Relaxed structures: Fm-3m SnF3(100) on F-43m ScPdSb(100)

1 cell of SnF3(100) on 2 of ScPdSb(100), with [01-1] along [001]; the film is strained by +3.1% and +3.1% in the plane and −0.6% along its normal. The learned potential PET-MAD placed the film on the substrate, for up to three pairs of terminations. DFT then relaxed up to 6 Å on each side of the interface, with the rest of the substrate held and the rest of the film rigid, and the same atoms of each slab alone.

The interface (30 F, 14 Pd, 14 Sb, 14 Sc and 10 Sn atoms), relaxed in r2SCAN+rVV10:
82
Lattice="4.4745 4.4745 0 -4.4745 4.4745 0 0 0 56" pbc="T T F"
Pd -2.234 4.467 6.574
Sb 2.239 2.369 7.685
Sb 2.238 6.57 7.689
Sc 0.072 4.474 7.845
Sc 4.404 4.475 7.843
Pd 0.001 2.236 9.372
Pd 0 6.711 9.373
Sc 2.238 2.242 10.909
Sb -4.474 4.473 10.939
Sb -0.002 4.473 10.94
Sc 2.238 6.709 10.908
Pd -2.237 4.474 12.495
Pd 2.237 4.474 12.495
Sc 0 0 14.077
Sb -2.237 2.237 14.077
Sb 2.237 2.237 14.077
Sc 0 4.474 14.077
Pd 0 2.237 15.659
Pd 0 6.712 15.659
Sb 0 0 17.241
Sc -2.237 2.237 17.241
Sc 2.237 2.237 17.241
Sb 0 4.474 17.241
Pd -2.237 4.474 18.823
Pd 2.237 4.474 18.823
Sc 0 0 20.405
Sb -2.237 2.237 20.405
Sb 2.237 2.237 20.405
Sc 0 4.474 20.405
Pd 0 2.237 21.987
Pd 0 6.712 21.987
Sc -2.231 2.237 23.573
Sc 2.227 2.237 23.571
Sb -0.002 4.48 23.56
Sb -0.001 8.945 23.552
Pd -2.243 4.476 25.114
Pd 2.24 4.467 25.113
Sc -0.003 4.651 26.69
Sc -0.002 8.809 26.705
Sb -2.16 6.708 26.761
Sb 2.165 6.706 26.753
Pd 0.004 2.408 27.984
F -0.001 8.668 28.748
F 0.018 6.067 29.997
Sn 0.162 3.149 30.471
F 2.523 3.499 30.645
Sn 0.041 7.919 30.611
F -2.476 3.495 30.664
F 0.049 0.948 31.099
F -0.019 7.41 32.513
F 0.306 3.322 32.735
F 0.444 1.328 34.746
F -1.678 3.183 34.74
Sn 0.315 3.32 34.742
F 0.171 5.312 34.747
Sn 0.316 7.793 34.742
F 2.305 3.455 34.752
F 0.309 3.319 36.728
F 0.321 7.796 37.071
F 0.171 0.837 39.061
F 2.797 3.183 39.054
Sn 0.316 3.319 39.056
F -2.169 3.455 39.066
F 0.444 5.803 39.06
Sn 0.315 7.794 39.056
F 0.309 7.793 41.042
F 0.321 3.322 41.385
F 0.444 1.328 43.374
F -1.678 3.183 43.368
Sn 0.315 3.32 43.37
F 2.305 3.455 43.38
F 0.171 5.312 43.375
Sn 0.316 7.793 43.37
F 0.285 3.344 45.397
F -0.01 8.214 45.539
F 0.048 6.1 47.34
F 0.074 1.181 47.425
F -2.429 3.612 47.392
F 2.49 3.6 47.37
Sn 0.065 8.076 47.528
Sn 0.214 3.458 47.566
F -0.061 8.147 49.428

The strained slab of Fm-3m SnF3(100) alone (30 F and 10 Sn atoms), relaxed in r2SCAN+rVV10:
40
Lattice="4.4745 4.4745 0 -4.4745 4.4745 0 0 0 34.56" pbc="T T F"
F -0.12 8.276 6.944
Sn 0.058 3.597 8.783
Sn -0.087 8.213 8.842
F -0.078 1.324 8.938
F 2.327 3.722 8.909
F -0.097 6.236 9.018
F -2.588 3.752 9.05
F -0.252 8.346 10.818
F 0.191 3.506 10.928
F 0.35 1.486 12.963
F -1.772 3.342 12.957
Sn 0.22 3.478 12.959
F 2.211 3.614 12.969
F 0.077 5.47 12.965
Sn 0.222 7.951 12.959
F 0.215 3.477 14.945
F 0.227 7.955 15.288
F 0.076 0.996 17.279
F 2.703 3.342 17.271
Sn 0.222 3.477 17.273
F -2.263 3.614 17.283
F 0.35 5.961 17.277
Sn 0.22 7.953 17.273
F 0.215 7.952 19.259
F 0.227 3.48 19.602
F 0.35 1.486 21.591
F -1.772 3.342 21.585
Sn 0.22 3.478 21.587
F 2.211 3.614 21.597
F 0.077 5.47 21.593
Sn 0.222 7.951 21.587
F 0.191 3.503 23.614
F -0.104 8.372 23.756
F -0.02 1.339 25.642
F -2.524 3.771 25.609
F 2.396 3.758 25.588
F -0.046 6.259 25.558
Sn -0.029 8.234 25.746
Sn 0.119 3.616 25.784
F -0.156 8.306 27.645
